Relaxed structures: Pm-3m BaZrO3(110) on F-43m BAs(110)

2 cells of BaZrO3(110) on 3 of BAs(110), with [1-10] along [1-1-2]; the film is strained by −1.3% and −1.3% in the plane and +0.9% along its normal. The learned potential PET-MAD placed the film on the substrate, for up to three pairs of terminations. DFT then relaxed up to 6 Å on each side of the interface, with the rest of the substrate held and the rest of the film rigid, and the same atoms of each slab alone.

The interface (42 As, 42 B, 14 Ba, 42 O and 14 Zr atoms), relaxed in r2SCAN+rVV10:
154
Lattice="3.3803 4.7805 0 -6.7606 4.7805 0 0 0 57.6" pbc="T T F"
As -0.003 1.116 6.883
As -3.384 5.897 6.883
As -0.003 5.897 6.883
B -1.693 2.119 7.41
B -5.073 6.899 7.41
B -1.693 6.899 7.41
As -5.071 3.611 8.724
As -1.69 3.611 8.724
As 1.69 3.611 8.724
B -3.381 4.776 8.709
B -0.001 4.776 8.709
B -3.381 9.556 8.709
As 0.003 1.188 10.41
B -1.688 2.383 10.427
As -3.378 5.969 10.41
As 0.003 5.969 10.41
B -5.068 7.164 10.427
B -1.688 7.164 10.427
B 0 0 12.102
As -5.07 3.585 12.102
As -1.69 3.585 12.102
As 1.69 3.585 12.102
B -3.38 4.78 12.102
B 0 4.78 12.102
As 0 1.195 13.793
B -1.69 2.39 13.793
B 1.69 2.39 13.793
As -3.38 5.976 13.793
As 0 5.976 13.793
B -1.69 7.171 13.793
B 0 0 15.483
As -5.07 3.585 15.483
As -1.69 3.585 15.483
As 1.69 3.585 15.483
B -3.38 4.78 15.483
B 0 4.78 15.483
As 0 1.195 17.173
B -1.69 2.39 17.173
B 1.69 2.39 17.173
As -3.38 5.976 17.173
As 0 5.976 17.173
B -1.69 7.171 17.173
B 0 0 18.863
As -5.07 3.585 18.863
As -1.69 3.585 18.863
As 1.69 3.585 18.863
B -3.38 4.78 18.863
B 0 4.78 18.863
As 0 1.195 20.553
B -1.69 2.39 20.553
B 1.69 2.39 20.553
As -3.38 5.976 20.553
As 0 5.976 20.553
B -1.69 7.171 20.553
B 0 0 22.243
As -5.07 3.585 22.243
As -1.69 3.585 22.243
As 1.69 3.585 22.243
B -3.38 4.78 22.243
B 0 4.78 22.243
As 0 1.195 23.933
B -1.69 2.39 23.933
B 1.69 2.39 23.933
As -3.38 5.976 23.933
As 0 5.976 23.933
B -1.69 7.171 23.933
As -5.079 3.592 25.601
As -1.674 3.591 25.634
As 1.677 3.57 25.629
B -3.382 4.759 25.591
B 0.015 4.774 25.594
B 3.361 4.777 25.664
As 0.034 5.977 27.248
B -1.658 7.132 27.217
B -1.683 2.39 27.321
B 1.64 2.365 27.321
As -3.396 6.032 27.256
As -0.023 1.15 27.429
B -3.406 4.551 28.554
B 0.018 4.896 28.985
As -1.646 8.221 28.956
As 1.619 3.454 29.059
As -1.699 3.678 29.076
B -3.361 9.382 29.154
O 0.026 5.794 30.079
O 0.099 0.209 30.564
Zr -4.231 8.196 31.734
Ba -0.879 2.135 31.786
Ba -4.263 4.586 31.789
Zr -0.861 5.737 31.816
O -2.669 6.789 31.814
O 0.803 4.416 32.158
O -5.098 6.817 33.148
O -0.054 6.997 33.134
O -1.776 4.489 33.184
O -3.355 9.205 33.286
O -0.89 2.104 34.718
Zr -2.557 3.34 34.739
Zr -5.93 5.718 34.713
Ba -2.585 6.924 34.712
O -4.247 4.511 34.788
Ba 0.846 4.499 34.757
O -1.713 4.514 36.213
O -5.094 6.905 36.213
O -0.023 6.905 36.213
O -3.403 9.295 36.213
Ba -0.868 2.124 37.71
Ba -4.249 4.514 37.71
O 0.822 4.514 37.71
Zr -0.868 5.71 37.71
O -2.558 6.905 37.71
Zr -4.249 8.1 37.71
O -1.713 4.514 39.208
O -5.094 6.905 39.208
O -0.023 6.905 39.208
O -3.403 9.295 39.208
O -0.868 2.124 40.705
Zr -2.558 3.319 40.705
O -4.249 4.514 40.705
Ba 0.822 4.514 40.705
Zr -5.939 5.71 40.705
Ba -2.558 6.905 40.705
O -1.713 4.514 42.202
O -5.094 6.905 42.202
O -0.023 6.905 42.202
O -3.403 9.295 42.202
Ba -0.868 2.124 43.699
Ba -4.249 4.514 43.699
O 0.822 4.514 43.699
Zr -0.868 5.71 43.699
O -2.558 6.905 43.699
Zr -4.249 8.1 43.699
O -1.713 4.514 45.196
O -5.094 6.905 45.196
O -0.023 6.905 45.196
O -3.403 9.295 45.196
O -0.884 2.103 46.708
Zr -2.539 3.35 46.707
O -4.264 4.493 46.708
Ba 0.825 4.521 46.657
Zr -5.919 5.74 46.707
Ba -2.555 6.912 46.657
O -0.121 6.764 48.031
O -3.501 9.154 48.031
O -1.777 4.426 48.297
O -5.157 6.816 48.297
Ba -0.839 2.17 49.719
Ba -4.219 4.561 49.719
Zr -0.741 5.889 49.682
Zr -4.122 8.279 49.682
O 0.714 4.362 49.85
O -2.666 6.752 49.85
O -3.199 2.417 50.745
O -6.58 4.808 50.745

The strained slab of Pm-3m BaZrO3(110) alone (14 Ba, 42 O and 14 Zr atoms), relaxed in r2SCAN+rVV10:
70
Lattice="3.3803 4.7805 0 -6.7606 4.7805 0 0 0 33.6" pbc="T T F"
O -3.212 2.39 6.766
O -6.593 4.781 6.766
O 0.704 4.344 7.66
O -2.677 6.733 7.658
Ba -0.846 2.152 7.767
Ba -4.226 4.542 7.767
Zr -0.755 5.866 7.83
Zr -4.135 8.256 7.83
O -1.783 4.412 9.208
O -5.163 6.802 9.207
O -0.132 6.749 9.481
O -3.51 9.137 9.481
O -0.886 2.094 10.804
Zr -2.547 3.33 10.797
O -4.266 4.485 10.805
Ba 0.816 4.501 10.847
Zr -5.928 5.72 10.797
Ba -2.565 6.891 10.848
O -1.72 4.499 12.309
O -5.101 6.89 12.309
O -0.03 6.89 12.309
O -3.41 9.28 12.309
Ba -0.875 2.109 13.806
Ba -4.256 4.499 13.806
O 0.815 4.499 13.806
Zr -0.875 5.694 13.806
O -2.565 6.89 13.806
Zr -4.256 8.085 13.806
O -1.72 4.499 15.303
O -5.101 6.89 15.303
O -0.03 6.89 15.303
O -3.41 9.28 15.303
O -0.875 2.109 16.8
Zr -2.565 3.304 16.8
O -4.256 4.499 16.8
Ba 0.815 4.499 16.8
Zr -5.946 5.694 16.8
Ba -2.565 6.89 16.8
O -1.72 4.499 18.297
O -5.101 6.89 18.297
O -0.03 6.89 18.297
O -3.41 9.28 18.297
Ba -0.875 2.109 19.794
Ba -4.256 4.499 19.794
O 0.815 4.499 19.794
Zr -0.875 5.694 19.794
O -2.565 6.89 19.794
Zr -4.256 8.085 19.794
O -1.72 4.499 21.291
O -5.101 6.89 21.291
O -0.03 6.89 21.291
O -3.41 9.28 21.291
O -0.891 2.088 22.803
Zr -2.546 3.335 22.802
O -4.271 4.478 22.803
Ba 0.818 4.506 22.752
Zr -5.926 5.725 22.802
Ba -2.562 6.897 22.752
O -0.128 6.749 24.126
O -3.508 9.139 24.126
O -1.784 4.411 24.392
O -5.165 6.801 24.392
Ba -0.846 2.155 25.814
Ba -4.226 4.546 25.814
Zr -0.748 5.874 25.777
Zr -4.128 8.264 25.777
O 0.707 4.347 25.945
O -2.673 6.737 25.945
O -3.206 2.402 26.84
O -6.587 4.793 26.84
